Relaxed surfaces of CdZn4O5 (Cmc21)

Miller indices refer to the conventional cell with roughly a = 16.5 Å, b = 5.7 Å, c = 5.3 Å. A slab's termination, or an adsorbate's site, needn't be the most stable one. Unless it was free, the lattice is the bulk crystal's, which may come from another functional.

A (530) slab (22 Cd, 110 O and 88 Zn atoms), relaxed in r2SCAN+rVV10 with the first 76 atoms held:
220
Lattice="5.2397 0 0 0 28.6897 0 0 0 31.171" pbc="T T F"
Zn 2.624 6.625 12.327
O 0.648 6.691 12.321
Cd 0.036 10.541 12.35
Zn 2.626 18.078 12.342
O 3.28 27.536 12.337
Zn 0.006 27.634 12.33
O 3.064 10.594 12.442
O 0.66 18.021 12.423
O 3.28 13.496 13.803
O 0.444 20.924 13.784
Zn 2.626 3.884 13.896
O 0.66 3.982 13.889
O 3.268 7.601 13.911
Zn 0.006 13.44 13.884
Zn 2.624 15.335 13.909
Cd 2.656 20.977 13.876
O 3.268 24.826 13.904
Zn 0.004 24.893 13.899
Cd 0.036 1.92 13.998
Zn 0.004 7.562 13.965
Zn 2.626 9.457 13.99
O 0.648 15.296 13.963
O 3.28 18.915 13.986
Zn 0.006 19.013 13.978
Zn 2.624 26.694 13.975
O 0.648 26.761 13.97
O 3.064 1.973 14.09
O 0.66 9.401 14.071
O 0.444 12.303 15.432
Zn 0.006 4.819 15.532
O 3.28 4.876 15.452
Cd 2.656 12.356 15.524
Zn 0.004 16.272 15.547
Zn 2.626 23.953 15.545
O 0.66 24.051 15.537
Zn 2.626 0.836 15.639
O 0.648 6.676 15.611
Zn 2.624 6.714 15.557
O 3.28 10.295 15.634
Zn 0.006 10.393 15.627
O 3.268 16.206 15.553
O 0.648 18.14 15.618
Zn 2.624 18.074 15.624
Cd 0.036 21.989 15.647
Zn 0.004 27.631 15.614
O 3.268 27.67 15.56
O 0.66 0.78 15.719
O 3.064 22.042 15.739
O 0.444 3.683 17.081
O 3.28 24.945 17.1
Cd 2.656 3.736 17.173
O 3.268 7.585 17.201
Zn 0.004 7.651 17.196
Zn 2.626 15.332 17.193
O 0.66 15.43 17.185
O 3.268 19.049 17.208
Zn 0.006 24.888 17.181
Zn 2.624 26.784 17.206
O 3.28 1.674 17.283
Zn 0.006 1.772 17.275
O 0.648 9.519 17.267
Zn 2.624 9.453 17.272
Cd 0.036 13.369 17.295
Zn 0.004 19.011 17.262
Zn 2.626 20.906 17.287
O 0.648 26.745 17.26
O 3.064 13.422 17.387
O 0.66 20.849 17.368
O 3.28 16.324 18.749
O 0.444 23.752 18.729
Zn 2.626 6.712 18.841
O 0.66 6.81 18.834
Zn 0.006 16.268 18.829
Cd 2.656 23.805 18.821
Zn 0.004 27.72 18.844
O 3.268 27.654 18.85
O 3.289 19.315 7.135
O 0.433 26.691 7.137
O 0.678 9.75 7.235
O 3.256 1.94 7.304
O 3.296 13.304 7.349
O 3.299 24.627 7.345
Cd 2.554 26.597 7.288
O 0.65 3.947 7.38
O 3.073 7.645 7.39
Cd 5.195 7.77 7.403
O 0.675 15.235 7.406
O 0.674 21.147 7.408
Zn 2.491 9.431 7.542
Zn 5.115 19.461 7.493
Zn 5.063 2.277 7.566
Zn 2.465 3.617 7.629
Zn 5.113 13.556 7.629
Zn 2.498 14.966 7.625
Zn 2.521 20.961 7.568
Zn 5.12 24.961 7.613
Zn 0.023 10.585 8.846
O 3.298 10.59 8.84
O 0.433 18.132 8.789
Cd 2.653 18.13 8.815
Zn 2.625 1.011 8.892
O 0.661 1.182 8.92
Zn 2.629 12.413 8.939
Zn 0.015 16.225 8.929
Zn 0.005 4.795 9.008
O 3.273 4.757 8.973
Zn 2.632 6.614 8.969
O 0.657 12.445 9.03
O 3.289 16.068 9.004
O 3.287 22.004 9.006
Zn 0.013 22.096 8.952
O 0.67 23.949 9.045
Zn 2.642 23.866 8.988
Cd 0.031 27.795 8.963
O 0.668 6.613 9.095
O 3.039 27.8 9.072
O 3.278 2.039 10.466
O 0.431 9.48 10.468
Zn 0.006 1.999 10.594
Zn 2.624 3.88 10.635
Cd 2.653 9.489 10.614
O 3.267 13.364 10.588
Zn 0.005 13.455 10.613
O 0.645 15.335 10.623
Zn 2.63 21.105 10.637
O 0.669 21.236 10.605
O 3.273 24.855 10.602
O 0.646 3.86 10.661
O 3.284 7.415 10.664
Zn 0.009 7.569 10.676
Zn 2.626 15.244 10.674
Cd 0.031 19.162 10.699
Zn 0.007 24.832 10.694
Zn 2.625 26.713 10.678
O 3.04 19.183 10.76
O 0.657 26.674 10.752
O 0.432 0.855 12.122
Cd 2.656 0.916 12.211
Zn 0.005 4.825 12.249
Zn 2.634 12.509 12.238
O 0.67 12.617 12.24
Zn 0.015 22.071 12.238
O 3.293 22.132 12.158
Zn 2.632 23.968 12.244
O 3.271 4.753 12.262
Zn 0.013 16.176 12.296
O 3.271 16.214 12.256
O 0.658 23.928 12.317
Zn 2.625 0.831 18.922
O 0.651 0.903 18.909
Zn 0.012 10.378 18.927
O 3.278 10.417 18.854
Zn 2.635 12.274 18.933
O 0.651 18.131 18.915
Zn 2.633 18.17 18.875
O 3.29 21.728 18.931
Zn 0.014 21.837 18.933
Cd 0.036 4.74 18.96
O 3.052 4.801 19.049
O 0.673 12.213 19.013
O 3.277 7.672 20.419
O 0.42 15.162 20.411
Zn 0.004 1.775 20.537
O 3.266 1.796 20.51
Zn 0.005 7.633 20.493
Zn 2.627 9.514 20.477
Zn 0.01 13.24 20.534
Cd 2.651 15.183 20.472
O 3.265 19.011 20.548
Zn 0.007 19.101 20.497
Zn 2.629 26.777 20.495
O 0.664 26.93 20.507
Zn 2.626 3.657 20.577
O 0.654 9.491 20.569
O 3.289 13.109 20.566
Zn 2.625 20.89 20.558
O 0.648 20.982 20.583
Cd 0.033 24.857 20.557
O 0.658 3.617 20.705
O 3.051 24.866 20.703
O 0.419 6.545 22.099
O 3.29 10.397 22.126
O 3.277 21.901 22.141
O 3.288 27.732 22.076
O 0.653 0.899 22.198
Zn 2.624 0.86 22.163
Cd 2.65 6.55 22.208
Zn 0.022 10.479 22.183
Zn 2.633 12.249 22.219
O 0.667 12.342 22.165
Zn 2.635 18.12 22.242
O 0.669 18.277 22.167
Zn 0.009 21.932 22.232
Zn 0.012 27.731 22.202
O 3.281 4.474 22.251
Zn 0.005 4.645 22.279
O 0.678 23.755 22.331
Zn 2.642 23.761 22.325
Cd 0.033 16.216 22.356
O 3.053 16.214 22.382
Zn 5.085 2.039 23.542
Zn 5.117 19.379 23.546
Zn 2.494 20.79 23.542
Zn 2.444 3.379 23.605
Zn 2.5 9.385 23.558
Zn 5.141 13.384 23.603
Zn 5.111 24.915 23.629
Zn 2.495 14.885 23.678
O 3.269 1.709 23.791
O 0.68 9.719 23.826
O 3.294 13.198 23.763
O 3.295 19.111 23.765
O 0.677 21.042 23.822
Cd 2.575 26.575 23.769
O 0.453 26.701 23.781
O 0.636 3.716 23.867
Cd 5.174 7.749 23.883
O 3.298 24.595 23.936
O 3.052 7.655 24.034
O 0.669 15.031 24.036
